Relaxed structures: Cmc21 Ge2ON2(100) on R-3 CaPtF6(01-12)

1 cell of Ge2ON2(100) on 1 of CaPtF6(01-12), with [001] along [2-1-10]; the film is strained by +0.5% and −0.8% in the plane and +0.2% along its normal. The learned potential PET-MAD placed the film on the substrate, for up to three pairs of terminations. DFT then relaxed up to 6 Å on each side of the interface, with the rest of the substrate held and the rest of the film rigid, and the same atoms of each slab alone.

The interface (5 Ca, 30 F, 16 Ge, 16 N, 8 O and 5 Pt atoms), relaxed in r2SCAN+rVV10:
80
Lattice="5.0675 0 0 0 5.7775 0 0 0 51.2" pbc="T T F"
F 3.464 0.218 6.76
F 1.065 0.809 7.829
F 1.885 3.914 7.778
Pt 2.625 5.602 8.424
Ca 0.141 2.684 8.552
F 4.182 4.605 9.006
F 3.348 1.51 9.068
F 1.783 5.184 10.163
F 0.885 2.327 10.586
F 3.521 2.965 11.619
F 4.359 0.303 11.659
Pt 0 1.999 12.285
Ca 2.534 4.888 12.285
F 1.564 1.044 12.944
F 0.708 3.704 12.904
F 4.212 1.666 14.002
F 3.389 4.555 14.352
F 0.97 5.176 15.41
F 1.825 2.516 15.451
Ca 0 1.333 16.069
Pt 2.534 4.221 16.069
F 3.242 0.149 16.688
F 4.098 3.267 16.729
F 1.678 3.888 17.786
F 0.856 1 18.137
F 3.504 1.621 19.194
F 4.359 4.739 19.235
Pt 5.066 0.662 19.849
Ca 2.524 3.554 19.841
F 0.717 2.352 20.47
F 1.552 5.485 20.508
F 4.244 0.324 21.564
F 3.393 3.203 21.899
F 1.102 3.803 23.043
F 2.069 1.191 23.159
Ca 0.18 0.037 23.644
Pt 2.725 2.941 23.671
F 3.316 4.704 24.161
F 4.36 2.082 24.25
F 2.145 2.615 25.568
O 0.409 5.417 25.729
Ge 4.813 4.964 27.203
Ge 2.186 3.179 27.37
N 3.006 4.764 27.546
N 0.432 3.286 27.631
N 2.999 1.842 28.261
N 0.414 0.352 28.5
Ge 2.213 0.225 28.658
Ge 4.765 2.011 28.695
O 0.066 2.595 30.31
O 2.699 5.562 30.293
Ge 2.199 0.254 31.919
Ge 4.732 2.039 31.919
N 0.411 0.392 32.212
N 2.945 1.901 32.212
N 0.411 3.28 33.04
N 2.946 4.789 33.034
Ge 2.199 3.144 33.329
Ge 4.733 4.928 33.332
O 2.659 2.646 34.954
O 0.122 5.429 34.956
Ge 2.199 3.143 36.579
Ge 4.732 4.928 36.579
N 0.411 3.281 36.873
N 2.945 4.79 36.872
N 0.411 0.391 37.7
N 2.946 1.901 37.695
Ge 2.199 0.255 37.989
Ge 4.733 2.039 37.992
O 0.114 2.531 39.62
O 2.601 5.511 39.619
Ge 2.238 0.307 41.242
Ge 4.715 2.055 41.246
N 2.934 1.956 41.494
N 0.461 0.45 41.624
N 0.469 3.283 42.325
N 2.952 4.791 42.326
Ge 4.697 4.817 42.268
Ge 2.259 3.075 42.88
O 2.627 2.678 44.425

The strained slab of Cmc21 Ge2ON2(100) alone (16 Ge, 16 N and 8 O atoms), relaxed in r2SCAN+rVV10:
40
Lattice="5.0675 0 0 0 5.7775 0 0 0 32" pbc="T T F"
O 0.166 5.45 6.59
Ge 4.791 4.967 8.089
N 0.41 3.239 8.634
Ge 2.157 3.195 8.654
N 3.006 4.728 8.65
N 2.993 1.795 9.335
N 0.393 0.285 9.517
Ge 2.179 0.187 9.714
Ge 4.771 1.944 9.722
O 0.069 2.546 11.338
O 2.679 5.525 11.344
Ge 2.196 0.231 12.964
Ge 4.729 2.016 12.964
N 0.408 0.369 13.258
N 2.942 1.878 13.257
N 0.407 3.257 14.085
N 2.943 4.766 14.08
Ge 2.196 3.12 14.374
Ge 4.73 4.904 14.377
O 2.655 2.623 15.999
O 0.119 5.406 16.001
Ge 2.196 3.12 17.624
Ge 4.729 4.905 17.625
N 0.408 3.258 17.918
N 2.942 4.767 17.917
N 0.407 0.368 18.745
N 2.943 1.877 18.74
Ge 2.196 0.232 19.035
Ge 4.73 2.016 19.037
O 0.11 2.507 20.665
O 2.598 5.488 20.665
Ge 2.234 0.284 22.287
Ge 4.711 2.031 22.291
N 2.931 1.932 22.539
N 0.458 0.427 22.67
Ge 4.694 4.794 23.313
N 0.466 3.26 23.371
N 2.948 4.768 23.371
Ge 2.256 3.052 23.925
O 2.624 2.655 25.47
